Relaxed surfaces of BeMn2As2 (P42/nmc)

Miller indices refer to the conventional cell with roughly a = 4.0 Å, c = 10.7 Å. A slab's termination, or an adsorbate's site, needn't be the most stable one. Unless it was free, the lattice is the bulk crystal's, which may come from another functional.

A (112) slab (20 As, 10 Be and 20 Mn atoms), relaxed in r2SCAN:
50
Lattice="5.6641 0 0 0 12.5151 0 0 0 26.9489" pbc="T T F"
As 1.259 5.791 7.694
As 4.405 12.049 7.694
Mn 4.438 2.007 8.64
Mn 1.226 8.264 8.64
Be 2.014 4.069 8.814
Be 3.651 10.327 8.814
As 1.58 1.962 9.079
As 4.084 8.22 9.079
Mn 5.511 6.194 9.65
Mn 0.153 12.451 9.65
Mn 2.73 6.229 9.654
Mn 2.934 12.486 9.654
As 4.062 4.157 10.105
As 1.602 10.414 10.105
Be 2.726 2.323 11.06
Be 2.938 8.58 11.06
As 4.362 0.675 11.652
As 1.302 6.932 11.652
Mn 5.592 4.781 12.103
Mn 0.072 11.038 12.103
Mn 2.743 4.939 12.183
Mn 2.921 11.197 12.183
As 1.421 2.875 12.866
As 4.244 9.132 12.866
Be 0.011 1.135 13.476
Be 5.653 7.393 13.476
As 4.244 5.653 14.086
As 1.42 11.91 14.086
Mn 2.921 3.588 14.769
Mn 0.072 3.747 14.849
Mn 2.743 9.846 14.769
Mn 5.592 10.004 14.849
As 4.362 1.595 15.3
As 1.302 7.853 15.3
Be 2.938 6.205 15.892
Be 2.726 12.462 15.892
As 1.602 4.371 16.847
As 4.062 10.628 16.847
Mn 0.153 2.334 17.302
Mn 2.934 2.298 17.298
Mn 2.73 8.556 17.298
Mn 5.511 8.591 17.302
As 1.58 0.308 17.873
As 4.084 6.565 17.873
Be 3.65 4.458 18.138
Be 2.014 10.716 18.138
Mn 4.438 0.263 18.311
Mn 1.226 6.521 18.311
As 4.405 2.736 19.257
As 1.259 8.994 19.257

A (112) slab (20 As, 10 Be and 20 Mn atoms, net moment 0.4 μB), relaxed in r2SCAN with the first 20 atoms held:
50
Lattice="5.6641 0 0 0 12.5151 0 0 0 26.3704" pbc="T T F"
Be 0 1.131 10.949
Be 0 7.388 10.949
As 4.248 5.649 11.654
As 1.416 11.906 11.654
Mn 2.832 3.577 12.191
Mn 0 3.66 12.233
Mn 2.832 9.835 12.191
Mn 0 9.917 12.233
As 4.248 1.588 12.769
As 1.416 7.846 12.769
Be 2.832 6.106 13.474
Be 2.832 12.364 13.474
As 1.416 4.367 14.18
As 4.248 10.625 14.18
Mn 0 2.295 14.716
Mn 0 8.553 14.716
Mn 2.832 2.378 14.758
Mn 2.832 8.636 14.758
As 1.416 0.307 15.295
As 4.248 6.564 15.295
Mn 0.936 0.256 7.483
Mn 4.729 6.513 7.483
As 4.298 4.065 7.583
As 1.367 10.322 7.583
Mn 2.717 2.174 8.165
Mn 2.947 8.431 8.165
Be 0.051 2.438 8.355
Be 5.613 8.695 8.355
As 4.508 0.582 9.026
As 1.156 6.839 9.026
Mn 2.836 5.027 9.532
Mn 2.828 11.285 9.532
Mn 5.549 4.783 9.667
Mn 0.116 11.041 9.667
As 1.39 2.911 10.257
As 4.274 9.169 10.257
Be 0.02 4.911 15.983
Be 5.644 11.168 15.983
As 4.362 3.113 16.695
As 1.302 9.371 16.695
Mn 2.776 1.097 17.292
Mn 2.888 7.355 17.292
Mn 0.033 1.138 17.47
Mn 5.631 7.396 17.47
As 1.441 5.423 17.645
As 4.223 11.681 17.645
Be 2.557 3.596 17.877
Be 3.107 9.854 17.877
As 1.398 2.211 19.105
As 4.266 8.468 19.105

A (102) slab (16 As, 8 Be and 16 Mn atoms), relaxed in r2SCAN:
40
Lattice="4.0051 0 0 0 13.7371 0 0 0 25.7221" pbc="T T F"
Mn 2.003 12.63 7.102
Mn 2.003 5.608 7.491
As 2.003 10.143 7.606
As 0 0.084 7.936
Be 0 9.009 7.915
As 2.003 3.204 8.026
As 0 6.849 8.139
Mn 0 11.46 8.684
Be 2.003 1.087 8.783
Mn 0 4.393 8.91
Mn 2.003 10.084 10.23
Be 0 6.665 10.468
Mn 2.003 3.369 10.564
As 2.003 0.854 11.115
As 2.003 7.737 11.15
As 0 11.413 11.18
As 0 4.573 11.478
Be 2.003 12.438 11.947
Mn 0 2.068 12.032
Mn 0 9.05 12.053
Mn 2.003 1.023 13.688
Mn 2.003 7.779 13.667
Be 0 4.39 13.774
As 2.003 12.256 14.242
As 2.003 5.416 14.54
As 0 2.238 14.605
As 0 9.092 14.57
Mn 0 13.46 15.157
Be 2.003 10.164 15.251
Mn 0 6.745 15.49
Mn 2.003 12.437 16.81
Be 0 2.004 16.937
Mn 2.003 5.369 17.036
As 2.003 9.98 17.581
As 0 13.625 17.695
As 2.003 3.008 17.784
Be 2.003 7.821 17.804
As 0 6.686 18.114
Mn 0 11.221 18.229
Mn 0 4.199 18.618

A (113) slab (20 As, 10 Be and 20 Mn atoms), relaxed in r2SCAN:
50
Lattice="5.6641 0 0 2.832 14.026 0 0 0 25.6029" pbc="T T F"
As 7.445 12.753 7.419
As 6.871 8.847 7.933
Mn 5.654 6.78 8.25
Be 2.283 10.762 8.282
As 1.481 4.751 8.356
Mn 2.715 6.994 8.479
Mn 4.448 0.903 8.896
As 1.693 0.803 9.214
Mn 5.809 12.561 9.235
Be 2.198 2.886 9.317
Mn 3.047 12.857 9.528
As 4.212 10.638 9.612
Be 5.741 8.907 9.918
Mn 5.659 4.89 10.425
As 4.338 7.034 10.389
Mn 2.818 5.036 10.49
As 4.092 2.867 10.693
Be 2.684 0.83 11.272
As 7.13 13.207 11.516
Mn 2.829 11.059 11.67
Mn 5.651 11.163 11.685
As 7.061 9.004 11.863
Be 2.807 7.207 12.185
As 1.358 5.315 12.51
Mn 2.674 3.208 12.836
Mn 5.484 3.271 12.861
As 1.236 1.161 13.059
Be 2.817 13.268 13.394
As 4.264 11.484 13.743
Mn 5.654 9.309 13.917
Mn 2.811 9.453 13.959
As 4.115 7.277 14.099
Be 5.965 6.018 14.335
As 4.013 3.523 14.984
Mn 2.7 1.365 15.101
As 7.027 13.412 15.22
Mn 5.563 1.579 15.251
Be 5.574 11.591 15.685
As 7.076 9.842 16.008
Be 1.989 3.575 16.126
Mn 2.529 7.585 16.072
As 6.739 5.58 16.377
Mn 5.481 7.94 16.392
Mn 4.075 5.547 16.671
Mn 2.994 13.532 17.112
As 1.43 1.728 17.28
Be 3.341 9.708 17.32
Mn 5.702 13.672 17.356
As 4.426 11.627 17.663
As 3.818 7.701 18.168

A (103) slab (16 As, 8 Be and 16 Mn atoms, net moment 0.4 μB), relaxed in r2SCAN with the first 15 atoms held:
40
Lattice="4.0051 0 0 0 16.3986 0 0 0 25.8301" pbc="T T F"
As 2.003 14.302 10.768
As 0 1.492 11.689
Mn 2.003 7.195 11.944
Mn 0 15.394 11.944
As 2.003 4.636 12.131
Be 2.003 2.33 12.591
Be 0 10.529 12.591
As 0 8.224 13.052
Mn 0 5.665 13.239
Mn 2.003 13.864 13.239
As 2.003 11.368 13.494
As 0 14.956 14.414
Mn 2.003 4.26 14.67
Mn 0 12.46 14.67
As 2.003 1.701 14.857
Mn 2.003 3.525 7.805
As 2.003 0.988 8.016
As 0 4.787 8.616
Be 0 0.18 8.905
Mn 0 2.46 9.396
As 2.003 7.573 9.441
Mn 2.003 10.025 9.426
Be 2.003 5.353 9.857
As 0 11.089 10.32
Mn 2.003 0.408 10.446
Mn 0 8.549 10.556
Be 0 13.189 10.69
Be 0 7.496 15.308
Be 2.003 15.86 15.357
As 0 5.289 15.717
Mn 2.003 10.769 15.94
Mn 0 2.771 16.071
As 2.003 8.325 16.297
As 0 11.846 17.229
Mn 0 9.323 17.34
Be 2.003 12.992 17.252
Mn 2.003 1.348 17.414
As 2.003 15.122 17.542
As 0 2.261 18.547
Mn 0 16.196 18.479
